Relaxed structures: CoNiGe2

In CoNiGe2, every Co atom was replaced by Pd, Ir or Pt. Each began in the structure of CoNiGe2, and the atoms and the lattice relaxed within its symmetry.

CoNiGe2 (Pmc21), relaxed in optB88-vdW (VASP):
{"group": "Pmc2_1", "cell": {"a": 3.429, "b": 5.964, "c": 5.287}, "sites": [["Co", "2a", 0, 0.048, 0.9994], ["Ge", "2a", 0, 0.3266, 0.689], ["Ge", "2b", 0.5, 0.1602, 0.2973], ["Ni", "2b", 0.5, 0.4452, 0.9916]]}

CoNiGe2 (Pmc21), relaxed in N12 (VASP) (doubtful: it relaxed to a cell whose proportions differ from the given one's by over 8%):
{"group": "Pmc2_1", "cell": {"a": 3.181, "b": 5.87, "c": 5.424}, "sites": [["Co", "2a", 0, 0.059, 0.0011], ["Ge", "2a", 0, 0.3195, 0.6845], ["Ge", "2b", 0.5, 0.1688, 0.3018], ["Ni", "2b", 0.5, 0.4399, 0.9899]]}

CoNiGe2 (Pmc21), relaxed in r2SCAN+rVV10 (our DFT code):
{"group": "Pmc2_1", "cell": {"a": 3.376, "b": 5.878, "c": 5.22}, "sites": [["Co", "2a", 0, 0.0499, 0.9998], ["Ge", "2a", 0, 0.3256, 0.6853], ["Ge", "2b", 0.5, 0.162, 0.3014], ["Ni", "2b", 0.5, 0.4436, 0.9908]]}

CoNiGe2 (Pmc21), relaxed in HSE06 (our DFT code):
{"group": "Pmc2_1", "cell": {"a": 3.356, "b": 5.869, "c": 5.247}, "sites": [["Co", "2a", 0, 0.0469, 0.9989], ["Ge", "2a", 0, 0.325, 0.6858], ["Ge", "2b", 0.5, 0.1607, 0.3016], ["Ni", "2b", 0.5, 0.4392, 0.9909]]}

PdNiGe2 (Pmc21), relaxed in r2SCAN+rVV10 (our DFT code):
{"group": "Pmc2_1", "cell": {"a": 3.49, "b": 6.04, "c": 5.518}, "sites": [["Ge", "2a", 0, 0.3527, 0.6832], ["Ge", "2b", 0.5, 0.1881, 0.3102], ["Ni", "2b", 0.5, 0.4461, 0.9883], ["Pd", "2a", 0, 0.0648, 0.9956]]}

PdNiGe2 (Pmc21), relaxed in HSE06 (our DFT code):
{"group": "Pmc2_1", "cell": {"a": 3.412, "b": 6.074, "c": 5.627}, "sites": [["Ge", "2a", 0, 0.3505, 0.6849], ["Ge", "2b", 0.5, 0.1915, 0.309], ["Ni", "2b", 0.5, 0.4453, 0.9885], ["Pd", "2a", 0, 0.0648, 0.9948]]}

IrNiGe2 (Pmc21), relaxed in r2SCAN+rVV10 (our DFT code):
{"group": "Pmc2_1", "cell": {"a": 3.507, "b": 6.002, "c": 5.445}, "sites": [["Ge", "2a", 0, 0.3424, 0.6816], ["Ge", "2b", 0.5, 0.1791, 0.307], ["Ir", "2a", 0, 0.0564, 0.9973], ["Ni", "2b", 0.5, 0.4468, 0.9913]]}

IrNiGe2 (Pmc21), relaxed in HSE06 (our DFT code):
{"group": "Pmc2_1", "cell": {"a": 3.495, "b": 5.996, "c": 5.468}, "sites": [["Ge", "2a", 0, 0.3419, 0.6819], ["Ge", "2b", 0.5, 0.1789, 0.3067], ["Ir", "2a", 0, 0.0551, 0.9972], ["Ni", "2b", 0.5, 0.4438, 0.9915]]}

PtNiGe2 (Pmc21), relaxed in r2SCAN (our DFT code):
{"group": "Pmc2_1", "cell": {"a": 3.57, "b": 6.026, "c": 5.523}, "sites": [["Ge", "2a", 0, 0.3567, 0.6849], ["Ge", "2b", 0.5, 0.184, 0.3096], ["Ni", "2b", 0.5, 0.4503, 0.9908], ["Pt", "2a", 0, 0.0657, 0.9921]]}

PtNiGe2 (Pmc21), relaxed in optB88-vdW (VASP):
{"group": "Pmc2_1", "cell": {"a": 3.606, "b": 6.097, "c": 5.602}, "sites": [["Ge", "2a", 0, 0.3583, 0.6873], ["Ge", "2b", 0.5, 0.1831, 0.3076], ["Ni", "2b", 0.5, 0.451, 0.9905], ["Pt", "2a", 0, 0.066, 0.9919]]}

PtNiGe2 (Pmc21), relaxed in N12 (VASP):
{"group": "Pmc2_1", "cell": {"a": 3.508, "b": 5.959, "c": 5.524}, "sites": [["Ge", "2a", 0, 0.3601, 0.6818], ["Ge", "2b", 0.5, 0.1865, 0.3147], ["Ni", "2b", 0.5, 0.4427, 0.9848], ["Pt", "2a", 0, 0.0701, 0.996]]}

PtNiGe2 (Pmc21), relaxed in r2SCAN+rVV10 (our DFT code):
{"group": "Pmc2_1", "cell": {"a": 3.557, "b": 5.996, "c": 5.508}, "sites": [["Ge", "2a", 0, 0.3571, 0.6839], ["Ge", "2b", 0.5, 0.1842, 0.3107], ["Ni", "2b", 0.5, 0.4489, 0.9899], ["Pt", "2a", 0, 0.0664, 0.9929]]}

PtNiGe2 (Pmc21), relaxed in HSE06 (our DFT code):
{"group": "Pmc2_1", "cell": {"a": 3.528, "b": 5.987, "c": 5.568}, "sites": [["Ge", "2a", 0, 0.3573, 0.6839], ["Ge", "2b", 0.5, 0.1847, 0.3108], ["Ni", "2b", 0.5, 0.448, 0.99], ["Pt", "2a", 0, 0.0683, 0.9926]]}

PtNiGe2 (Pmc21), relaxed in vdW-DF-cx (SIESTA):
{"group": "Pmc2_1", "cell": {"a": 3.592, "b": 5.992, "c": 5.576}, "sites": [["Ge", "2a", 0, 0.3626, 0.6835], ["Ge", "2b", 0.5, 0.1824, 0.312], ["Ni", "2b", 0.5, 0.4449, 0.9868], ["Pt", "2a", 0, 0.0692, 0.9949]]}

PdNiGe2 (Pmc21), held on the lattice of CoNiGe2, relaxed in r2SCAN (our DFT code):
{"group": "Pmc2_1", "cell": {"a": 3.393, "b": 5.903, "c": 5.224}, "sites": [["Ge", "2a", 0, 0.3551, 0.6769], ["Ge", "2b", 0.5, 0.1895, 0.3185], ["Ni", "2b", 0.5, 0.4402, 0.983], ["Pd", "2a", 0, 0.0677, 0.9989]]}

PdNiGe2 (Pmc21), held on the lattice of CoNiGe2, relaxed in PBEsol (our DFT code):
{"group": "Pmc2_1", "cell": {"a": 3.368, "b": 5.847, "c": 5.244}, "sites": [["Ge", "2a", 0, 0.3558, 0.6761], ["Ge", "2b", 0.5, 0.1885, 0.3193], ["Ni", "2b", 0.5, 0.4376, 0.9817], ["Pd", "2a", 0, 0.069, 0.0001]]}

PdNiGe2 (Pmc21), held on the lattice of CoNiGe2, relaxed in r2SCAN+rVV10 (our DFT code):
{"group": "Pmc2_1", "cell": {"a": 3.376, "b": 5.878, "c": 5.22}, "sites": [["Ge", "2a", 0, 0.355, 0.6763], ["Ge", "2b", 0.5, 0.1897, 0.3191], ["Ni", "2b", 0.5, 0.4394, 0.9827], ["Pd", "2a", 0, 0.068, 0.9992]]}

PdNiGe2 (Pmc21), held on the lattice of CoNiGe2, relaxed in HSE06 (our DFT code):
{"group": "Pmc2_1", "cell": {"a": 3.355, "b": 5.871, "c": 5.246}, "sites": [["Ge", "2a", 0, 0.3561, 0.677], ["Ge", "2b", 0.5, 0.1903, 0.3191], ["Ni", "2b", 0.5, 0.4381, 0.9822], ["Pd", "2a", 0, 0.0686, 0.999]]}
